Relaxed structures: Pnna BiNbO4(010) on P31c Si3N4(10-10)

3 cells of BiNbO4(010) on 2 of Si3N4(10-10), with [100] along [0001]; the film is strained by +3.7% and −1.2% in the plane and −1.2% along its normal. The learned potential PET-MAD placed the film on the substrate, for up to three pairs of terminations. DFT then relaxed up to 6 Å on each side of the interface, with the rest of the substrate held and the rest of the film rigid, and the same atoms of each slab alone.

The interface (24 Bi, 96 N, 24 Nb, 96 O and 72 Si atoms), relaxed in r2SCAN+rVV10:
312
Lattice="5.6136 0 0 0 15.4883 0 0 0 56" pbc="T T F"
Si 5.57 0.753 6.811
Si 5.57 8.497 6.811
N 1.598 1.053 6.953
N 1.598 8.797 6.953
N 2.188 3.832 7.088
N 2.188 11.576 7.088
N 4.275 1.631 7.283
N 0.08 6.882 7.302
N 4.275 9.376 7.283
N 0.08 14.626 7.302
Si 2.639 2.337 7.435
Si 2.639 10.081 7.435
N 2.951 6.314 7.659
N 2.951 14.058 7.659
Si 1.681 7.311 7.913
Si 1.681 15.055 7.913
Si 2.659 4.718 8.403
Si 4.455 6.425 8.422
Si 2.659 12.462 8.403
Si 4.455 14.169 8.422
Si 4.406 1.581 9.101
N 4.346 4.861 9.098
Si 4.406 9.325 9.101
N 4.346 12.605 9.098
N 2.893 2.305 9.252
N 2.893 10.049 9.252
N 0.167 2.429 9.59
N 1.585 7.73 9.583
N 4.462 7.704 9.596
N 0.167 10.174 9.59
N 4.462 15.448 9.596
N 1.585 15.474 9.583
N 1.467 4.974 9.716
N 1.467 12.718 9.716
Si 5.582 4.106 10.028
Si 5.582 11.85 10.028
Si 1.6 1.611 10.114
Si 1.6 9.356 10.114
Si 1.617 6.413 10.666
Si 1.617 14.157 10.666
Si 4.442 7.4 11.269
Si 4.442 15.145 11.269
N 0.223 6.506 11.688
N 3.018 6.502 11.665
N 0.223 14.25 11.688
N 3.018 14.246 11.665
N 1.53 1.687 11.835
N 5.298 3.872 11.76
N 1.53 9.431 11.835
N 5.298 11.616 11.76
N 4.337 1.158 12.14
N 4.337 8.902 12.14
Si 5.612 2.301 12.411
Si 5.612 10.045 12.411
Si 5.612 5.221 12.795
Si 5.612 12.966 12.795
Si 2.806 1.349 12.961
Si 2.806 9.093 12.961
Si 2.806 6.173 13.345
Si 2.806 13.917 13.345
N 1.53 5.03 13.615
N 1.53 12.774 13.615
N 4.337 5.559 13.92
N 4.337 13.303 13.92
N 2.491 0 13.996
N 2.491 7.744 13.996
N 3.025 2.628 14.118
N 0.218 2.664 14.097
N 0.218 10.409 14.097
N 3.025 10.372 14.118
Si 1.64 3.558 14.532
Si 1.64 11.303 14.532
Si 4.447 2.557 15.11
Si 4.447 10.301 15.11
Si 2.806 0.222 15.681
Si 4.447 5.501 15.653
Si 2.806 7.966 15.681
Si 4.447 13.245 15.653
N 4.337 1.028 15.926
N 4.337 8.772 15.926
N 1.644 3.872 16.231
N 4.45 3.872 16.231
N 3.025 6.324 16.21
N 1.644 11.616 16.231
N 4.45 11.616 16.231
N 3.025 14.068 16.21
N 0.218 6.324 16.252
N 0.218 14.068 16.252
N 1.53 1.028 16.536
N 1.53 8.772 16.536
Si 5.612 0.222 16.781
Si 1.64 5.501 16.809
Si 5.612 7.966 16.781
Si 1.64 13.245 16.809
Si 1.64 2.557 17.352
Si 1.64 10.301 17.352
Si 4.447 3.558 17.931
Si 4.447 11.303 17.931
N 0.218 2.628 18.344
N 0.218 10.372 18.344
N 3.025 2.664 18.365
N 3.025 10.409 18.365
N 5.298 0 18.467
N 1.53 5.559 18.542
N 5.298 7.744 18.467
N 1.53 13.303 18.542
N 4.337 5.03 18.847
N 4.337 12.774 18.847
Si 5.612 6.173 19.118
Si 5.612 13.917 19.118
Si 5.612 1.349 19.502
Si 5.612 9.093 19.502
Si 2.806 5.221 19.667
Si 2.806 12.966 19.667
Si 2.806 2.301 20.051
Si 2.806 10.045 20.051
N 1.53 1.158 20.322
N 1.53 8.902 20.322
N 4.338 1.703 20.616
N 4.363 9.473 20.645
N 2.492 3.873 20.699
N 0.23 6.509 20.791
N 3.037 6.502 20.777
N 2.528 11.628 20.763
N 3.022 14.243 20.826
N 0.212 14.258 20.81
Si 1.65 7.413 21.209
Si 1.632 15.174 21.236
Si 4.444 6.398 21.777
Si 4.434 14.182 21.827
Si 4.432 1.675 22.345
Si 2.788 4.097 22.387
Si 4.442 9.349 22.376
Si 2.803 11.851 22.494
N 4.306 4.914 22.673
N 4.309 12.736 22.822
N 1.62 0.045 22.914
N 4.431 0.048 22.888
N 3.001 2.464 22.914
N 1.677 7.693 22.88
N 4.396 7.703 22.853
N 0.172 2.513 22.973
N 3.013 10.181 22.958
N 1.518 4.87 23.244
N 0.147 9.968 23.292
N 1.595 12.686 23.443
Si 1.585 1.677 23.474
Si 5.579 4.145 23.598
Si 1.707 9.259 23.571
Si 1.61 6.399 24.013
Si 5.543 12.474 24.073
Si 1.68 14.293 24.119
Si 4.381 7.288 24.515
Si 4.464 15.2 24.564
N 0.178 6.511 24.891
N 0.117 14.103 24.869
Si 5.406 9.801 25.028
N 2.898 6.632 25.103
N 1.53 1.719 25.235
N 2.899 14.798 25.232
N 5.313 3.922 25.292
N 1.47 9.15 25.35
N 5.244 11.445 25.395
N 4.493 1.167 25.547
N 4.189 8.724 25.502
Si 0.048 2.414 25.92
Si 2.843 0.925 25.99
Si 2.682 8.058 26.153
Bi 0.225 5.542 26.845
Bi 0.683 11.21 27.357
Bi 0.359 15.247 27.447
O 2.64 1.067 27.584
O 0.105 2.502 27.564
O 2.642 7.324 27.63
O 5.535 7.669 27.886
O 2.705 11.892 27.929
O 5.584 13.14 27.921
O 4.337 4.933 28.749
O 1.516 4.604 28.909
O 4.671 10.095 28.929
O 1.758 9.634 29.074
O 4.503 15.211 29.054
O 1.538 14.842 29.216
Nb 3.041 6.136 29.447
Nb 0.243 3.388 29.457
Nb 0.292 8.423 29.48
Nb 3.145 10.986 29.491
Nb 3.033 0.835 29.551
Nb 0.205 13.451 29.862
O 1.346 1.977 30.037
O 4.087 2.331 29.952
O 1.379 7.034 30.223
O 4.148 7.439 30.169
O 1.392 12.146 30.254
O 4.192 12.564 30.327
O 2.872 5.172 31.236
O 0.016 4.17 31.265
O 2.904 0.105 31.358
O 0.017 9.323 31.383
O 2.858 10.362 31.401
O 0.072 14.458 31.503
Bi 0.893 0.659 32.469
Bi 3.716 3.565 32.463
Bi 0.893 5.822 32.469
Bi 3.716 8.727 32.463
Bi 0.893 10.984 32.469
Bi 3.716 13.89 32.463
O 1.831 4.261 33.62
O 4.626 5.134 33.61
O 1.831 9.424 33.62
O 4.626 10.297 33.61
O 1.831 14.587 33.62
O 4.626 15.459 33.61
O 0.236 2.107 34.663
O 3.045 2.114 34.686
O 0.236 7.27 34.663
O 3.045 7.277 34.686
O 0.236 12.433 34.663
O 3.045 12.44 34.686
Nb 1.383 3.388 35.345
Nb 1.383 8.551 35.345
Nb 1.383 13.714 35.345
Nb 4.189 0.808 35.355
Nb 4.189 5.97 35.355
Nb 4.189 11.133 35.355
O 0.236 4.694 36.016
O 3.043 4.691 36.039
O 0.236 9.857 36.016
O 3.043 9.854 36.039
O 0.236 15.019 36.016
O 3.043 15.017 36.039
O 4.636 1.678 37.082
O 1.82 2.553 37.09
O 4.636 6.841 37.082
O 1.82 7.716 37.09
O 4.636 12.004 37.082
O 1.82 12.878 37.09
Bi 0.907 0.981 38.236
Bi 3.701 3.243 38.23
Bi 0.907 6.144 38.236
Bi 3.701 8.405 38.23
Bi 0.907 11.307 38.236
Bi 3.701 13.568 38.23
O 2.795 1.663 39.371
O 5.591 2.549 39.38
O 2.795 6.826 39.371
O 5.591 7.712 39.38
O 2.795 11.989 39.371
O 5.591 12.875 39.38
O 1.565 4.697 40.435
O 1.565 9.859 40.435
O 1.565 15.022 40.435
O 4.368 4.686 40.458
O 4.368 9.849 40.458
O 4.368 15.012 40.458
Nb 3.224 0.836 41.123
Nb 0.416 3.416 41.111
Nb 3.224 5.999 41.123
Nb 0.416 8.579 41.111
Nb 3.224 11.161 41.123
Nb 0.416 13.742 41.111
O 1.561 2.105 41.775
O 4.372 2.113 41.802
O 1.561 7.268 41.775
O 4.372 7.276 41.802
O 1.561 12.43 41.775
O 4.372 12.438 41.802
O 5.6 4.244 42.864
O 2.787 5.134 42.857
O 5.6 9.407 42.864
O 2.787 10.297 42.857
O 5.6 14.57 42.864
O 2.787 15.459 42.857
Bi 0.893 0.659 44.007
Bi 3.716 3.565 44
Bi 0.893 5.822 44.007
Bi 3.716 8.727 44
Bi 0.893 10.984 44.007
Bi 3.716 13.89 44
O 4.604 0.014 45.079
O 4.604 5.177 45.079
O 4.604 10.34 45.079
O 1.79 4.259 45.185
O 1.79 9.422 45.185
O 1.79 14.585 45.185
O 2.896 2.023 46.171
O 0.149 2.105 46.165
O 2.896 7.186 46.171
O 0.149 7.268 46.165
O 2.896 12.349 46.171
O 0.149 12.431 46.165
Nb 4.229 0.95 46.82
Nb 4.229 6.113 46.82
Nb 4.229 11.276 46.82
Nb 1.307 3.42 46.936
Nb 1.307 8.583 46.936
Nb 1.307 13.745 46.936
O 0.09 4.642 47.525
O 3.105 4.612 47.456
O 0.09 9.805 47.525
O 3.105 9.775 47.456
O 3.105 14.938 47.456
O 0.09 14.967 47.525
O 4.461 1.791 48.533
O 4.461 6.954 48.533
O 4.461 12.117 48.533
O 1.811 2.796 48.688
O 1.811 7.959 48.688
O 1.811 13.122 48.688
Bi 3.678 3.569 49.201
Bi 3.678 8.732 49.201
Bi 3.678 13.894 49.201

The strained slab of Pnna BiNbO4(010) alone (24 Bi, 24 Nb and 96 O atoms), relaxed in r2SCAN+rVV10:
144
Lattice="5.6136 0 0 0 15.4883 0 0 0 35.84" pbc="T T F"
Bi 0.655 0.585 7.008
Bi 0.655 5.748 7.008
Bi 0.654 10.91 7.008
O 2.589 1.421 7.451
O 0.002 2.484 7.546
O 2.589 6.584 7.451
O 0.002 7.647 7.546
O 2.589 11.746 7.45
O 0.001 12.81 7.546
O 4.602 4.955 8.49
O 4.601 10.118 8.489
O 4.602 15.281 8.49
O 1.534 4.649 8.646
O 1.534 9.812 8.646
O 1.533 14.975 8.646
Nb 3.178 0.838 9.139
Nb 3.178 6.001 9.139
Nb 3.178 11.163 9.139
Nb 0.279 3.262 9.276
Nb 0.279 8.425 9.276
Nb 0.279 13.587 9.276
O 1.503 2.058 9.914
O 4.228 2.278 9.871
O 1.502 7.221 9.914
O 4.228 7.441 9.871
O 1.502 12.383 9.914
O 4.227 12.604 9.871
O 2.809 5.128 10.91
O 2.809 10.29 10.91
O 2.809 15.453 10.91
O 5.589 4.224 11.012
O 5.589 9.387 11.012
O 5.59 14.549 11.012
Bi 0.877 0.661 12.115
Bi 3.699 3.567 12.108
Bi 0.877 5.824 12.115
Bi 3.699 8.73 12.108
Bi 0.877 10.987 12.115
Bi 3.699 13.893 12.108
O 1.815 4.264 13.265
O 4.61 5.136 13.255
O 1.815 9.426 13.265
O 4.61 10.299 13.255
O 1.815 14.589 13.265
O 4.61 15.462 13.255
O 0.22 2.11 14.308
O 3.028 2.117 14.331
O 0.22 7.272 14.308
O 3.028 7.279 14.331
O 0.22 12.435 14.308
O 3.028 12.442 14.331
Nb 4.172 0.81 15.001
Nb 1.366 3.391 14.99
Nb 4.172 5.973 15.001
Nb 1.366 8.553 14.99
Nb 4.172 11.135 15.001
Nb 1.366 13.716 14.99
O 0.22 4.696 15.661
O 3.027 4.693 15.685
O 0.22 9.859 15.661
O 3.027 9.856 15.685
O 0.22 15.022 15.661
O 3.027 15.019 15.685
O 4.619 1.681 16.727
O 1.804 2.555 16.735
O 4.619 6.843 16.727
O 1.804 7.718 16.735
O 4.619 12.006 16.727
O 1.804 12.881 16.735
Bi 0.891 0.983 17.881
Bi 3.684 3.245 17.876
Bi 0.891 6.146 17.881
Bi 3.684 8.408 17.876
Bi 0.891 11.309 17.881
Bi 3.684 13.57 17.876
O 2.778 1.665 19.016
O 5.574 2.552 19.025
O 2.778 6.828 19.016
O 5.574 7.714 19.025
O 2.778 11.991 19.016
O 5.574 12.877 19.025
O 1.548 4.699 20.081
O 4.352 4.688 20.103
O 1.548 9.862 20.081
O 4.352 9.851 20.103
O 1.548 15.025 20.081
O 4.352 15.014 20.103
Nb 3.207 0.838 20.768
Nb 0.4 3.419 20.757
Nb 3.207 6.001 20.768
Nb 0.4 8.581 20.757
Nb 3.207 11.164 20.768
Nb 0.4 13.744 20.757
O 1.545 2.107 21.42
O 4.356 2.115 21.447
O 1.545 7.27 21.42
O 4.356 7.278 21.447
O 1.545 12.433 21.42
O 4.356 12.441 21.447
O 5.583 4.247 22.509
O 2.77 5.136 22.503
O 5.583 9.409 22.509
O 2.77 10.299 22.503
O 5.583 14.572 22.509
O 2.77 15.462 22.503
Bi 3.699 3.567 23.646
Bi 3.699 8.73 23.646
Bi 3.699 13.893 23.646
Bi 0.877 0.661 23.652
Bi 0.877 5.824 23.652
Bi 0.877 10.987 23.652
O 4.588 0.016 24.724
O 4.588 5.179 24.724
O 4.588 10.342 24.724
O 1.774 4.261 24.83
O 1.774 9.424 24.83
O 1.774 14.587 24.83
O 2.879 2.026 25.816
O 0.133 2.107 25.81
O 2.879 7.188 25.816
O 0.133 7.27 25.81
O 0.133 12.433 25.81
O 2.879 12.351 25.816
Nb 4.213 0.953 26.465
Nb 4.213 6.115 26.465
Nb 4.213 11.278 26.465
Nb 1.29 3.422 26.581
Nb 1.29 8.585 26.581
Nb 1.29 13.748 26.581
O 3.088 4.615 27.102
O 3.088 9.777 27.102
O 3.088 14.94 27.102
O 0.074 4.644 27.171
O 0.074 9.807 27.171
O 0.074 14.97 27.171
O 4.445 1.793 28.178
O 4.445 6.956 28.178
O 4.445 12.119 28.178
O 1.794 2.799 28.333
O 1.794 7.962 28.333
O 1.794 13.124 28.333
Bi 3.661 3.571 28.846
Bi 3.661 8.734 28.846
Bi 3.661 13.897 28.846
